Relaxed surfaces of Mn2SiP4O14 (C2/c)

Miller indices refer to the conventional cell with roughly a = 17.1 Å, b = 5.0 Å, c = 12.4 Å, beta = 103.5°. A slab's termination, or an adsorbate's site, needn't be the most stable one. Unless it was free, the lattice is the bulk crystal's, which may come from another functional.

A (110) slab (12 Mn, 84 O, 24 P and 6 Si atoms), relaxed in r2SCAN+U with the first 76 atoms held:
126
Lattice="8.9372 0 0 -2.7486 12.1043 0 0 0 31.5549" pbc="T T F"
O 0.086 3.958 11.413
O 4.418 11.878 11.528
Si 6.661 9.03 11.648
O 2.101 5.424 11.788
O 5.08 4.556 11.992
O 0.658 11.46 12.018
P 4.035 10.425 12.073
O 5.453 1.488 12.252
O 5.478 9.873 12.347
P 0.816 4.921 12.395
O -0.224 6.137 12.415
O -1.631 8.064 12.767
O 0.901 8.365 12.786
Mn 3.462 1.458 12.869
O 3.866 7.492 12.968
O 1.45 1.261 13.343
P -0.252 7.498 13.255
P 5.002 4.28 13.448
O 3.3 10.516 13.36
O 0.884 4.286 13.735
Mn 1.288 10.319 13.834
O 3.849 3.413 13.917
O 6.381 3.713 13.936
O 4.974 5.64 14.288
P 3.934 6.857 14.308
O 8.209 1.905 14.356
O -0.703 10.29 14.451
P 0.715 1.353 14.63
O 4.092 0.317 14.685
O -0.33 7.221 14.712
O 2.649 6.354 14.915
Si 7.026 2.748 15.055
O -2.417 12.004 15.175
Mn 2.217 4.166 15.333
O 4.664 7.82 15.29
O 5.932 1.743 15.648
P -1.51 10.757 15.606
O 1.396 2.113 15.752
O 1.916 9.338 15.803
P 4.822 0.694 15.948
O 6.317 9.708 15.907
Mn 1.094 7.285 16.222
O 7.585 3.631 16.265
O 2.98 11.552 16.38
Si 5.223 8.703 16.5
O 0.662 5.097 16.64
O 3.641 4.23 16.843
P 2.596 10.098 16.925
O -0.78 11.134 16.87
O 4.014 1.161 17.103
P -0.622 4.594 17.247
O 4.039 9.546 17.199
O 7.274 5.811 17.267
O 5.867 7.738 17.619
O -0.538 8.038 17.638
Mn 2.024 1.132 17.721
O 2.428 7.165 17.819
P 7.247 7.171 18.107
O 0.011 0.935 18.195
O 1.861 10.19 18.211
P 3.563 3.953 18.299
O -0.555 3.959 18.587
Mn -0.151 9.993 18.686
O 2.41 3.086 18.769
O 4.942 3.387 18.787
O 3.535 5.314 19.14
O 6.771 1.578 19.208
P 2.495 6.53 19.16
O -2.142 9.963 19.303
P 8.214 1.026 19.481
O -0.095 12.095 19.536
O 7.168 6.895 19.563
O 1.211 6.027 19.767
Si 5.587 2.421 19.906
O 5.082 11.677 20.027
O 3.225 7.493 20.141
O 6.321 4.572 7.077
O 5.054 8.009 8.177
O 2.761 1.578 8.455
Mn 4.705 1.887 8.475
P 6.245 4.603 8.528
O 5.038 3.81 9.125
O 7.559 3.961 9.181
O 6.244 5.996 9.276
P 5.232 7.273 9.412
O 0.646 2.327 9.454
O 0.703 10.749 9.535
O 5.741 0.846 9.768
P 2.049 1.698 9.772
O 3.979 6.666 10.1
Si -0.551 3.097 10.233
O 1.706 0.31 10.415
O 6.052 8.056 10.521
Mn 3.661 4.591 10.562
P -0.06 11.102 10.724
O 2.802 2.554 10.791
O 7.501 2.058 11.044
O 3.371 9.621 10.994
P 6.326 1.048 11.134
O -1.185 10.04 11.055
Mn 2.631 7.75 11.385
Mn 0.68 3.701 20.17
P 5.923 10.403 20.42
O 4.497 1.411 20.5
O 4.747 9.393 20.511
O -0.06 1.83 20.561
P 3.371 0.349 20.831
O 0.509 8.897 20.764
O 6.197 3.395 21.034
Mn -0.35 6.86 20.993
O 1.605 11.141 21.14
Si 3.862 8.354 21.322
O -0.667 4.785 21.455
P 1.262 9.753 21.783
O 6.507 10.605 21.787
O 2.608 0.702 22.019
P 7.017 4.178 22.142
O 2.666 9.124 22.101
O 6.005 5.455 22.279
O 4.689 7.49 22.374
O -1.726 7.641 22.43
P 6.004 6.848 23.027
Mn -1.394 9.564 23.08
O 0.55 9.873 23.1
O 7.195 3.442 23.377
O 5.927 6.879 24.478
